Relaxed structures from a DFT study of interstitial H in amorphous Ga-Zn oxide (Ga:Zn = 5:1)

They can include metastable forms and reference structures, such as a clean host or a free molecule. Learned potentials proposed many of the starting structures, and made any amorphous part.

A periodic cell (Ga60HO102Zn12, charge +1), relaxed in HSE06:
175
Lattice="12.8936 0 0 0 12.8936 0 0 0 12.8936" pbc="T T T"
O 5.977 0.2 0.002
O 9.315 1.137 0.14
Ga 7.471 1.269 0.188
O 11.924 2.485 0.157
O 2.093 2.928 0.211
O 0.455 4.984 0.198
O 3.8 11.718 0.171
O 3.523 5.604 0.291
Zn 7.199 7.665 0.351
O 1.112 0.044 0.453
O 0.126 7.584 0.456
Ga 5.303 5.185 0.586
O 3.257 8.765 0.624
Ga 12.173 9.437 0.607
Zn 10.061 12.366 0.807
Ga 2.156 4.608 0.932
O 11.507 11.175 0.942
O 7.911 9.447 1.189
O 10.618 8.441 1.295
Zn 2.279 1.365 1.426
O 8.547 4.125 1.355
O 11.061 5.898 1.363
O 5.958 6.742 1.415
Ga 4.888 12.47 1.406
O 0.699 10.142 1.613
O 5.522 3.901 1.777
Ga 0.149 11.964 1.762
Ga 12.816 6.401 1.884
O 7.288 1.582 1.993
Ga 12.126 2.241 1.954
Ga 2.266 9.329 2.002
O 11.582 0.489 2.275
O 3.892 0.802 2.347
Ga 7.151 3.413 2.322
Ga 9.963 4.759 2.297
O 8.873 12.03 2.362
O 1.427 5.352 2.469
O 0.943 2.275 2.684
Ga 8.508 10.276 2.724
O 11.201 3.523 2.896
O 5.641 11.752 2.911
Ga 10.413 7.63 3
O 3.207 10.45 3.065
Ga 5.731 6.802 3.18
O 1.891 7.98 3.188
Ga 7.961 0.47 3.302
O 9.465 6.089 3.519
O 12.191 7.322 3.49
Zn 4.919 10.009 3.52
O 0.989 12.447 3.498
Ga 2.489 6.313 3.606
H 6.724 11.4 3.74
O 4.209 5.904 3.822
O 9.478 9.1 3.787
O 5.932 8.499 3.869
Ga 11.021 0.304 4.012
Ga 4.715 0.481 4.009
O 7.551 3.577 4.095
Ga 0.962 1.24 4.219
O 9.412 1.208 4.219
O 7.535 11.056 4.282
O 6.569 0.739 4.495
Zn 2.197 11.174 4.505
O 4.571 2.252 4.713
Zn 11.895 3.456 4.679
O 6.551 6.152 4.688
Ga 0.62 8.082 4.661
O 0.618 9.945 4.808
O 12.143 1.485 4.945
Zn 8.316 5.297 4.969
Ga 6.374 2.578 5.152
O 1.575 6.489 5.158
O 10.985 11.812 5.156
O 3.749 12.353 5.246
Ga 4.842 5.455 5.589
Ga 6.417 7.962 5.646
Ga 9.301 9.161 5.641
O 1.862 1.901 5.715
Ga 9.344 2.267 5.737
O 10.239 3.848 5.767
Ga 12.119 10.527 5.791
O 12.792 4.333 6.126
O 3.155 4.537 6.147
Ga 7.18 11.306 6.114
Ga 3.585 2.744 6.176
O 8.2 7.82 6.182
O 11.021 9.062 6.191
O 6.044 9.828 6.208
O 5.619 3.95 6.363
O 7.675 2.43 6.467
Ga 1.473 5.243 6.467
O 5.051 7.024 6.579
O 3.102 9.747 6.552
O 0.455 8.084 6.676
O 8.762 10.566 6.756
Zn 11.223 0.007 6.978
O 8.164 5.249 6.951
Ga 11.242 4.709 7.083
Ga 3.745 12.713 7.054
O 9.741 1.143 7.168
O 10.707 6.473 7.203
O 6.918 12.706 7.251
Ga 1.21 1.484 7.402
Ga 4.678 9.85 7.445
O 12.336 11.34 7.435
Ga 11.743 7.966 7.534
Ga 1.955 8.735 7.491
O 4.017 1.581 7.553
O 1.959 12.668 7.621
Ga 6.884 4.21 7.738
Ga 8.898 6.696 7.804
Ga 8.059 1.243 7.94
O 12.42 1.201 8.065
O 4.689 11.565 8.131
O 1.048 5.436 8.226
O 2.836 7.321 8.22
Ga 4.681 6.932 8.461
Ga 8.675 10.042 8.536
O 1.807 2.754 8.584
Ga 0.866 11.539 8.566
O 5.298 8.654 8.732
O 5.935 5.49 8.809
O 8.939 8.281 8.808
O 7.307 2.786 8.879
O 11.506 4.255 8.87
O 1.456 9.845 8.935
Ga 6.329 12.161 8.996
Ga 0.48 3.909 9.249
O 11.972 8.404 9.243
O 7.11 10.525 9.324
O 8.12 0.211 9.519
Zn 3.409 1.913 9.536
O 9 5.84 9.551
Ga 2.069 6.248 9.573
O 10.057 10.81 9.578
Ga 12.344 0.991 9.887
O 5.588 0.6 10.043
O 3.826 6.091 10.149
Ga 10.469 5.021 10.239
O 0.503 12.401 10.206
O 4.744 3.145 10.297
Ga 6.365 2.241 10.355
Ga 5.168 4.897 10.411
Ga 5.864 9.388 10.377
Ga 11 9.384 10.382
Ga 9.427 12.334 10.507
O 12.888 2.59 10.594
Zn 8.527 7.387 10.635
O 10.72 0.788 10.714
O 1.072 4.975 10.69
Ga 1.053 9.296 10.67
O 1.521 7.509 10.94
O 3.08 0.546 11.007
O 5.069 10.948 10.974
O 9.824 3.776 11.411
O 11.333 6.288 11.376
O 4.549 8.522 11.375
O 7.259 8.737 11.492
O 2.134 10.53 11.493
Ga 4.716 12.663 11.509
O 12.387 9.669 11.583
O 9.864 8.688 11.656
Ga 1.759 12.338 11.717
Ga 0.239 6.376 11.827
O 7.239 2.622 11.894
O 6.202 5.249 11.881
Ga 10.393 2.168 12.001
O 8.93 11.558 12.09
Ga 0.507 3.292 12.198
Zn 3.411 7.264 12.184
Ga 3.798 10.021 12.212
Zn 8.123 4.488 12.292
Ga 8.531 9.836 12.366
O 8.642 6.492 12.547
Ga 10.375 7.061 12.865

A periodic cell (Ga60HO102Zn12, charge -1), relaxed in r2SCAN:
175
Lattice="12.8936 0 0 0 12.8936 0 0 0 12.8936" pbc="T T T"
O 5.938 0.172 0.034
O 11.881 2.513 0.131
O 2.065 2.801 0.062
O 9.305 1.082 0.15
O 0.574 4.96 0.226
O 3.504 5.536 0.173
O 3.734 11.721 0.185
Ga 7.455 1.204 0.257
Zn 7.2 7.589 0.315
O 1.067 0.036 0.448
O 0.193 7.565 0.426
Ga 5.268 5.132 0.54
O 3.401 8.784 0.638
Ga 12.262 9.373 0.608
Zn 10.095 12.293 0.825
O 11.558 11.091 0.994
O 7.867 9.345 1.133
Ga 2.355 4.35 1.156
O 10.662 8.382 1.218
O 8.627 3.987 1.318
O 11.086 5.833 1.288
O 5.887 6.737 1.339
Zn 2.293 1.379 1.384
Ga 4.846 12.408 1.445
O 0.856 10.121 1.561
O 5.678 3.9 1.738
Ga 12.85 6.316 1.802
Ga 0.201 11.9 1.779
Ga 12.113 2.178 1.905
O 7.234 1.468 2.088
Ga 2.462 9.385 2.06
O 11.547 0.436 2.247
H 3.308 3.707 2.216
Ga 10.014 4.702 2.245
Ga 7.242 3.319 2.338
O 8.794 11.916 2.252
O 3.829 0.736 2.386
O 1.349 5.35 2.534
O 0.912 2.216 2.652
Ga 8.438 10.167 2.704
O 11.195 3.443 2.887
O 5.803 11.913 2.933
Ga 10.447 7.59 2.96
Ga 5.724 6.824 3.11
O 1.979 8.019 3.186
O 3.435 10.459 3.166
Ga 7.792 0.162 3.313
O 12.224 7.299 3.43
O 9.501 6.013 3.47
O 1.028 12.386 3.496
Ga 2.478 6.303 3.576
O 9.533 9.013 3.678
O 4.22 5.932 3.791
O 5.999 8.499 3.832
Zn 5.173 10.244 3.934
Ga 10.952 0.283 3.979
Ga 4.732 0.391 4.018
O 7.598 3.469 4.128
O 9.305 1.091 4.201
Ga 0.95 1.186 4.188
O 7.933 10.791 4.445
Zn 2.249 11.095 4.546
O 6.596 6.099 4.592
Ga 0.626 8.093 4.579
O 4.676 2.164 4.709
Zn 11.907 3.418 4.65
O 0.58 9.958 4.699
O 6.658 0.467 4.795
O 12.121 1.443 4.923
Zn 8.374 5.224 4.906
O 10.947 11.793 5.129
Ga 6.421 2.52 5.233
O 1.64 6.569 5.187
O 3.723 12.367 5.288
Ga 4.855 5.431 5.52
Ga 6.485 7.861 5.532
Ga 9.1 9.561 5.485
O 1.858 1.895 5.677
Ga 9.33 2.207 5.685
O 10.216 3.817 5.725
Ga 12.093 10.499 5.735
O 5.847 10.204 5.926
O 3.149 4.508 6.05
Ga 7.122 11.654 5.967
Ga 3.594 2.718 6.122
O 12.775 4.356 6.067
O 8.166 8.05 6.178
O 10.824 9.204 6.172
O 5.625 3.948 6.352
Ga 1.474 5.247 6.408
O 7.717 2.506 6.538
O 5.07 7.025 6.491
O 3.015 9.813 6.476
O 0.344 8.188 6.6
O 8.133 5.345 6.867
O 8.627 10.825 6.862
Ga 11.21 4.751 7.017
Zn 11.173 12.847 6.967
O 10.663 6.517 7.087
Ga 3.747 12.743 7.097
O 9.715 1.114 7.161
Ga 4.648 9.938 7.307
Ga 1.176 1.495 7.371
Ga 11.607 8.075 7.436
Ga 1.882 8.766 7.422
O 12.35 11.341 7.378
O 6.818 12.869 7.375
O 4.024 1.619 7.551
O 1.952 12.699 7.635
Ga 6.93 4.245 7.721
Ga 8.869 6.807 7.707
O 12.383 1.2 8.034
Ga 8.066 1.283 8.018
O 2.808 7.374 8.128
O 1.054 5.44 8.165
O 4.626 11.568 8.2
Ga 4.674 6.976 8.375
Ga 8.622 10.105 8.52
O 1.786 2.755 8.564
O 5.323 8.717 8.572
Ga 0.844 11.555 8.553
O 11.488 4.288 8.802
O 6.002 5.551 8.763
O 8.893 8.333 8.789
O 7.325 2.85 8.939
O 1.434 9.856 8.906
Ga 6.3 12.183 9.035
Ga 0.459 3.931 9.212
O 11.911 8.411 9.167
O 7.09 10.564 9.415
Zn 3.388 1.932 9.544
O 9.016 5.868 9.463
Ga 2.063 6.285 9.509
O 8.116 0.267 9.613
O 10.051 10.827 9.575
Ga 12.319 1.023 9.868
O 3.842 6.077 9.964
O 5.554 0.618 10.086
Ga 10.457 5.028 10.199
O 0.465 12.414 10.192
O 4.742 3.164 10.273
Ga 5.188 4.923 10.339
Ga 5.801 9.378 10.31
Ga 6.363 2.25 10.398
Ga 10.965 9.366 10.354
Ga 9.425 12.322 10.541
O 12.815 2.643 10.56
O 1.09 4.983 10.633
Zn 8.473 7.359 10.575
Ga 1.038 9.284 10.639
O 10.716 0.782 10.729
O 1.517 7.508 10.887
O 3.048 0.526 10.974
O 5.07 10.933 11.041
O 4.367 8.514 11.17
O 9.772 3.757 11.343
O 11.376 6.248 11.351
O 7.175 8.666 11.444
O 2.093 10.534 11.48
Ga 4.679 12.667 11.54
O 9.806 8.634 11.59
O 12.364 9.633 11.557
Ga 1.713 12.345 11.715
O 6.208 5.241 11.832
Ga 0.309 6.323 11.831
Ga 10.346 2.166 12.004
O 7.214 2.583 11.967
O 8.949 11.497 12.111
Ga 0.509 3.322 12.18
Zn 3.467 7.246 12.245
Ga 3.767 10.02 12.171
Zn 8.098 4.447 12.291
Ga 8.474 9.779 12.323
O 8.645 6.427 12.515
Ga 10.383 7.026 12.807

A periodic cell (Ga60HO102Zn12, charge -1), relaxed in r2SCAN:
175
Lattice="12.8936 0 0 0 12.8936 0 0 0 12.8936" pbc="T T T"
O 5.954 0.14 0.037
O 11.884 2.497 0.143
O 2.059 2.771 0.08
O 3.519 5.509 0.109
O 9.294 1.075 0.17
O 0.589 4.945 0.21
O 3.744 11.697 0.175
Ga 7.45 1.198 0.264
Zn 7.213 7.631 0.347
O 1.07 0.007 0.439
O 0.213 7.543 0.413
Ga 5.293 5.279 0.534
O 3.329 8.774 0.578
Ga 12.275 9.349 0.602
Zn 10.103 12.277 0.816
O 11.557 11.065 0.997
Ga 2.412 4.324 1.129
O 7.912 9.367 1.124
O 10.683 8.356 1.212
O 8.697 3.915 1.314
O 11.117 5.806 1.276
O 5.721 6.978 1.256
Zn 2.295 1.328 1.385
Ga 4.855 12.36 1.444
O 0.857 10.096 1.567
Ga 12.891 6.276 1.778
Ga 0.205 11.871 1.777
Ga 12.143 2.154 1.913
O 5.954 4.515 2.043
Ga 2.474 9.363 2.049
O 7.146 1.534 2.083
H 3.464 3.689 2.11
O 11.563 0.415 2.239
Ga 10.061 4.678 2.242
O 8.778 11.939 2.238
O 3.852 0.712 2.373
Ga 7.304 3.368 2.391
O 1.428 5.329 2.491
O 0.94 2.183 2.666
Ga 8.476 10.173 2.7
O 11.239 3.424 2.899
O 5.828 11.888 2.929
Ga 5.804 6.578 3.032
Ga 10.474 7.565 2.951
O 3.482 10.424 3.145
O 2.001 8.005 3.192
Ga 7.756 0.182 3.279
O 12.252 7.254 3.41
O 9.522 5.985 3.46
O 1.054 12.347 3.483
Ga 2.512 6.295 3.576
O 9.57 8.999 3.664
O 4.232 5.888 3.824
O 6.024 8.343 3.797
Zn 5.236 10.116 3.878
Ga 10.934 0.25 3.958
Ga 4.732 0.354 4.017
Ga 0.957 1.135 4.195
O 9.295 1.074 4.162
O 7.677 3.386 4.183
O 7.944 10.745 4.431
Zn 2.285 11.039 4.54
O 6.642 5.972 4.595
Ga 0.634 8.063 4.571
O 4.677 2.144 4.698
Zn 11.916 3.364 4.673
O 0.589 9.928 4.693
O 6.657 0.454 4.79
O 12.119 1.387 4.922
Zn 8.45 5.172 4.939
O 10.935 11.753 5.094
O 1.624 6.519 5.164
Ga 6.414 2.487 5.258
O 3.688 12.372 5.279
Ga 4.845 5.377 5.537
Ga 6.531 7.715 5.466
Ga 9.101 9.522 5.473
Ga 9.289 2.204 5.639
O 1.849 1.873 5.68
O 10.208 3.806 5.713
Ga 12.091 10.478 5.715
O 5.827 10.243 5.869
Ga 7.128 11.634 5.945
Ga 3.589 2.681 6.119
O 12.774 4.305 6.088
O 3.144 4.469 6.067
O 8.181 8 6.163
O 10.832 9.178 6.169
O 5.621 3.905 6.376
Ga 1.47 5.214 6.403
O 5.106 6.968 6.488
O 3.025 9.795 6.455
O 7.711 2.486 6.564
O 0.359 8.155 6.591
O 8.623 10.789 6.844
O 8.154 5.312 6.894
Zn 11.197 12.864 6.919
Ga 11.207 4.723 7.023
O 9.72 1.104 7.108
O 10.671 6.491 7.093
Ga 3.741 12.714 7.092
Ga 4.673 9.919 7.264
O 12.357 11.348 7.343
Ga 1.179 1.484 7.38
Ga 11.622 8.049 7.428
Ga 1.895 8.75 7.408
O 6.843 12.849 7.367
O 4.027 1.589 7.548
O 1.954 12.689 7.65
Ga 6.939 4.217 7.736
Ga 8.877 6.79 7.716
O 12.383 1.202 8.036
Ga 8.093 1.262 8.015
O 2.829 7.36 8.11
O 1.05 5.433 8.157
O 4.638 11.543 8.182
Ga 4.698 6.961 8.366
O 5.344 8.707 8.545
Ga 8.63 10.091 8.509
Ga 0.833 11.541 8.541
O 1.794 2.746 8.566
O 11.488 4.265 8.808
O 6.019 5.531 8.779
O 8.901 8.32 8.786
O 1.425 9.841 8.883
O 7.352 2.834 8.961
Ga 6.303 12.169 9.018
Ga 0.467 3.923 9.211
O 11.923 8.388 9.16
O 7.105 10.559 9.409
Zn 3.397 1.916 9.537
O 9.02 5.862 9.484
Ga 2.076 6.275 9.489
O 8.14 0.258 9.607
O 10.065 10.806 9.564
Ga 12.319 1.02 9.869
O 3.853 6.066 9.955
O 5.575 0.601 10.088
Ga 10.459 5.009 10.203
O 0.46 12.405 10.182
O 4.749 3.146 10.271
Ga 5.188 4.905 10.345
Ga 10.973 9.341 10.344
Ga 5.813 9.371 10.291
Ga 6.374 2.239 10.404
Ga 9.448 12.307 10.526
O 12.827 2.636 10.566
O 1.106 4.981 10.62
Zn 8.469 7.351 10.583
Ga 1.04 9.273 10.622
O 10.725 0.775 10.745
O 1.53 7.5 10.871
O 3.059 0.517 10.974
O 5.072 10.924 11.018
O 4.384 8.502 11.146
O 11.379 6.228 11.349
O 9.77 3.74 11.35
O 7.191 8.671 11.434
O 2.1 10.533 11.441
Ga 4.691 12.651 11.537
O 9.817 8.61 11.584
O 12.371 9.615 11.55
Ga 1.715 12.336 11.697
O 6.225 5.205 11.84
Ga 0.318 6.309 11.814
Ga 10.344 2.153 12.024
O 7.175 2.59 12.003
Ga 3.767 10.006 12.138
O 8.98 11.492 12.099
Ga 0.509 3.301 12.191
Zn 3.437 7.246 12.208
Zn 8.118 4.442 12.307
Ga 8.498 9.777 12.304
O 8.636 6.425 12.561
Ga 10.39 7.005 12.807

A periodic cell (Ga60HO102Zn12, charge -1), relaxed in HSE06:
175
Lattice="12.8936 0 0 0 12.8936 0 0 0 12.8936" pbc="T T T"
O 5.957 0.162 0.029
O 9.312 1.062 0.128
O 11.889 2.482 0.13
O 2.071 2.79 0.051
Ga 7.468 1.198 0.242
O 0.582 4.939 0.202
O 3.524 5.524 0.158
O 3.768 11.703 0.18
Zn 7.218 7.585 0.321
O 1.099 0.011 0.444
O 0.199 7.548 0.409
Ga 5.283 5.12 0.529
O 3.4 8.777 0.634
Ga 12.271 9.363 0.598
Zn 10.1 12.274 0.825
O 11.579 11.084 0.979
Ga 2.366 4.346 1.128
O 7.897 9.339 1.133
O 10.687 8.361 1.211
O 8.635 3.986 1.32
O 11.101 5.822 1.284
O 5.907 6.716 1.34
Zn 2.309 1.376 1.382
Ga 4.865 12.404 1.436
O 0.859 10.1 1.558
O 5.693 3.883 1.716
Ga 12.858 6.317 1.792
Ga 0.218 11.884 1.764
Ga 12.119 2.16 1.906
O 7.262 1.46 2.072
Ga 2.463 9.365 2.057
O 11.556 0.422 2.247
H 3.311 3.698 2.2
Ga 10.028 4.692 2.236
Ga 7.249 3.309 2.328
O 8.814 11.906 2.274
O 3.849 0.725 2.38
O 1.365 5.354 2.498
O 0.918 2.197 2.647
Ga 8.458 10.156 2.708
O 11.207 3.435 2.873
O 5.794 11.89 2.929
Ga 10.463 7.574 2.953
Ga 5.715 6.803 3.105
O 1.984 8.002 3.185
O 3.432 10.423 3.172
Ga 7.827 0.179 3.309
O 12.238 7.287 3.421
O 9.52 5.998 3.462
O 1.025 12.375 3.485
Ga 2.479 6.286 3.568
O 9.551 8.992 3.669
O 4.218 5.916 3.79
O 5.982 8.464 3.845
Zn 5.174 10.219 3.937
Ga 10.97 0.275 3.977
Ga 4.75 0.36 4.009
O 7.598 3.452 4.115
O 9.329 1.088 4.205
Ga 0.956 1.172 4.179
O 7.941 10.74 4.446
Zn 2.245 11.087 4.527
Zn 11.909 3.409 4.644
O 6.594 6.068 4.577
Ga 0.636 8.078 4.577
O 4.698 2.127 4.71
O 0.583 9.938 4.712
O 6.684 0.44 4.778
O 12.134 1.44 4.904
Zn 8.376 5.208 4.895
O 10.978 11.799 5.135
Ga 6.435 2.501 5.225
O 1.64 6.542 5.173
O 3.726 12.355 5.278
Ga 4.856 5.401 5.513
Ga 6.492 7.809 5.523
Ga 9.099 9.517 5.48
O 1.861 1.865 5.674
Ga 9.348 2.192 5.695
O 10.234 3.795 5.735
Ga 12.094 10.484 5.739
O 5.846 10.206 5.923
O 3.158 4.472 6.026
Ga 7.138 11.622 5.957
Ga 3.598 2.684 6.1
O 12.783 4.355 6.053
O 8.168 8.013 6.162
O 10.832 9.184 6.161
O 5.636 3.925 6.34
Ga 1.49 5.221 6.393
O 7.728 2.479 6.524
O 5.083 6.987 6.491
O 3.028 9.796 6.503
O 0.359 8.166 6.598
O 8.139 5.323 6.863
O 8.629 10.779 6.855
Ga 11.229 4.738 7.014
Zn 11.191 12.836 6.965
O 10.671 6.497 7.085
Ga 3.747 12.716 7.085
O 9.733 1.108 7.165
Ga 4.665 9.925 7.31
Ga 1.201 1.468 7.377
Ga 11.617 8.054 7.42
Ga 1.888 8.752 7.431
O 12.357 11.317 7.383
O 6.851 12.843 7.363
O 4.007 1.593 7.535
O 1.958 12.668 7.631
Ga 6.933 4.228 7.711
Ga 8.881 6.774 7.712
O 12.409 1.172 8.036
Ga 8.082 1.262 8.01
O 2.819 7.365 8.132
O 1.101 5.402 8.152
O 4.646 11.561 8.187
Ga 4.685 6.962 8.372
Ga 8.623 10.078 8.518
O 1.788 2.721 8.578
O 5.329 8.701 8.574
Ga 0.846 11.539 8.555
O 11.515 4.283 8.796
O 6.01 5.528 8.755
O 8.854 8.303 8.778
O 7.334 2.828 8.918
O 1.416 9.835 8.911
Ga 6.316 12.171 9.019
Ga 0.48 3.92 9.21
O 11.884 8.383 9.15
O 7.095 10.552 9.404
Zn 3.404 1.923 9.545
O 9.041 5.85 9.462
Ga 2.082 6.27 9.503
O 8.139 0.25 9.601
O 10.048 10.798 9.574
Ga 12.34 1.014 9.868
O 3.86 6.062 9.95
O 5.586 0.597 10.085
Ga 10.476 5.008 10.194
O 0.492 12.412 10.19
O 4.767 3.15 10.259
Ga 5.202 4.909 10.331
Ga 5.817 9.366 10.31
Ga 10.982 9.352 10.348
Ga 6.382 2.235 10.382
Ga 9.439 12.303 10.533
O 12.822 2.637 10.561
O 1.101 4.988 10.613
Zn 8.494 7.347 10.574
O 10.736 0.76 10.721
Ga 1.064 9.271 10.65
O 1.531 7.495 10.884
O 3.079 0.508 10.976
O 5.083 10.917 11.035
O 4.399 8.503 11.185
O 9.796 3.735 11.336
O 11.385 6.227 11.348
O 7.194 8.665 11.446
O 12.382 9.616 11.546
O 2.118 10.523 11.476
Ga 4.707 12.647 11.534
O 9.825 8.622 11.585
Ga 1.743 12.333 11.709
O 6.219 5.218 11.824
Ga 0.316 6.306 11.818
O 7.231 2.566 11.948
Ga 10.361 2.142 11.991
O 8.973 11.476 12.101
Ga 0.508 3.294 12.188
Zn 3.466 7.244 12.246
Ga 3.788 10.008 12.17
Zn 8.118 4.433 12.284
Ga 8.495 9.764 12.319
O 8.661 6.423 12.511
Ga 10.399 7.01 12.8
